Relaxed surfaces of Te3La3Pd2Cs (P-3m1)

Miller indices refer to the conventional cell with roughly a = 4.6 Å, c = 32.9 Å. A slab's termination, or an adsorbate's site, needn't be the most stable one. Unless it was free, the lattice is the bulk crystal's, which may come from another functional.

A (0001) slab with Cs2La4Te6 beyond the crystal's formula (Cs6La16Pd8Te18), relaxed in r2SCAN+rVV10:
48
Lattice="4.5903 0 0 0 7.9507 0 0 0 62.4899" pbc="T T F"
Cs 0 7.941 8.501
Te 0 2.683 10.87
Te 2.295 6.594 10.893
La 2.295 1.349 12.661
La 0 5.279 12.701
Te 0 0.004 14.59
Te 2.295 3.972 14.609
La 0 2.65 16.513
La 2.295 6.626 16.512
Te 2.295 1.322 18.316
Te 0 5.303 18.313
Cs 0 0 21.026
Cs 2.295 3.975 21.025
Te 0 2.651 23.719
Te 2.295 6.626 23.72
La 2.295 1.325 25.554
La 0 5.3 25.555
Pd 0 2.65 27.394
Pd 2.295 6.626 27.394
Pd 0 0 27.525
Pd 2.295 3.975 27.525
La 2.295 1.325 29.171
La 0 5.301 29.171
Te 0 0 31.245
Te 2.295 3.975 31.245
La 0 2.65 33.319
La 2.295 6.625 33.319
Pd 0 0 34.965
Pd 2.295 3.975 34.965
Pd 2.295 1.325 35.096
Pd 0 5.3 35.096
La 0 2.65 36.935
La 2.295 6.625 36.936
Te 2.295 1.325 38.77
Te 0 5.3 38.771
Cs 0 0 41.464
Cs 2.295 3.976 41.465
Te 0 2.648 44.177
Te 2.295 6.629 44.174
La 2.295 1.324 45.978
La 0 5.301 45.977
Te 2.295 3.979 47.881
Te 0 7.947 47.9
La 0 2.672 49.789
La 2.295 6.602 49.829
Te 2.295 1.357 51.597
Te 0 5.268 51.62
Cs 0 0.009 53.989

A (0001) slab with Cs2La2Te3 beyond the crystal's formula (Cs4La8Pd4Te9), relaxed in r2SCAN+rVV10:
25
Lattice="4.5903 0 0 -2.2952 3.9754 0 0 0 62.4899" pbc="T T F"
Cs 0 0 8.372
Te 0 2.65 10.879
La 2.295 1.325 12.733
Te 0 0 14.614
La 0 2.65 16.508
Te 2.295 1.325 18.315
Cs 0 0 21.024
Te 0 2.65 23.721
La 2.295 1.325 25.554
Pd 0 2.65 27.392
Pd 0 0 27.526
La 2.295 1.325 29.171
Te 0 0 31.245
La 0 2.65 33.319
Pd 0 0 34.964
Pd 2.295 1.325 35.098
La 0 2.65 36.936
Te 2.295 1.325 38.769
Cs 0 0 41.466
Te 0 2.65 44.175
La 2.295 1.325 45.982
Te 0 0 47.876
La 0 2.65 49.756
Te 2.295 1.325 51.611
Cs 0 0 54.118

A (0001) slab with La2Pd4 beyond the crystal's formula (Cs6La20Pd16Te18), relaxed in r2SCAN+rVV10:
60
Lattice="4.5903 0 0 0 7.9507 0 0 0 70.0189" pbc="T T F"
Cs 0 7.917 8.456
Te 0 2.674 10.813
Te 2.295 6.607 10.871
La 2.295 1.365 12.651
La 0 5.264 12.682
Pd 0 2.649 14.549
Pd 2.295 6.628 14.522
Pd 0 -0.001 14.634
Pd 2.295 3.977 14.639
La 2.295 1.313 16.295
La 0 5.316 16.296
Te 0 0.002 18.385
Te 2.295 3.976 18.368
La 0 2.656 20.444
La 2.295 6.622 20.447
Pd 0 0.001 22.098
Pd 2.295 3.976 22.1
Pd 2.295 1.326 22.219
Pd 0 5.301 22.226
La 0 2.648 24.064
La 2.295 6.629 24.065
Te 2.295 1.326 25.901
Te 0 5.3 25.897
Cs 0 0 28.589
Cs 2.295 3.977 28.589
Te 0 2.651 31.298
Te 2.295 6.626 31.298
La 2.295 1.325 33.099
La 0 5.3 33.099
Te 0 0 35.009
Te 2.295 3.975 35.009
La 0 2.65 36.92
La 2.295 6.626 36.92
Te 2.295 1.324 38.721
Te 0 5.3 38.721
Cs 0 0 41.43
Cs 2.295 3.974 41.43
Te 0 2.651 44.122
Te 2.295 6.625 44.118
La 2.295 1.322 45.954
La 0 5.302 45.955
Pd 0 2.65 47.793
Pd 2.295 6.625 47.8
Pd 2.295 3.975 47.919
Pd 0 7.95 47.92
La 2.295 1.329 49.572
La 0 5.295 49.575
Te 0 7.949 51.634
Te 2.295 3.975 51.651
La 0 2.635 53.723
La 2.295 6.638 53.724
Pd 0 0.001 55.385
Pd 2.295 3.974 55.38
Pd 2.295 1.322 55.497
Pd 0 5.302 55.47
La 0 2.687 57.337
La 2.295 6.586 57.368
Te 2.295 1.344 59.148
Te 0 5.277 59.206
Cs 0 0.034 61.563

A (0001) slab with CsLaPd2 beyond the crystal's formula (Cs4La10Pd8Te9), relaxed in r2SCAN+rVV10:
31
Lattice="4.5903 0 0 -2.2952 3.9754 0 0 0 70.0189" pbc="T T F"
Cs 0 0 8.306
Te 0 2.65 10.811
La 2.295 1.325 12.733
Pd 0 2.65 14.426
Pd 0 0 14.721
La 2.295 1.325 16.313
Te 0 0 18.368
La 0 2.65 20.44
Pd 0 0 22.077
Pd 2.295 1.325 22.217
La 0 2.65 24.057
Te 2.295 1.325 25.891
Cs 0 0 28.587
Te 0 2.65 31.295
La 2.295 1.325 33.098
Te 0 0 35.009
La 0 2.65 36.921
Te 2.295 1.325 38.724
Cs 0 0 41.432
Te 0 2.65 44.128
La 2.295 1.325 45.962
Pd 0 2.65 47.802
Pd 0 0 47.942
La 2.295 1.325 49.579
Te 0 0 51.651
La 0 2.65 53.706
Pd 0 0 55.298
Pd 2.295 1.325 55.592
La 0 2.65 57.286
Te 2.295 1.325 59.208
Cs 0 0 61.713
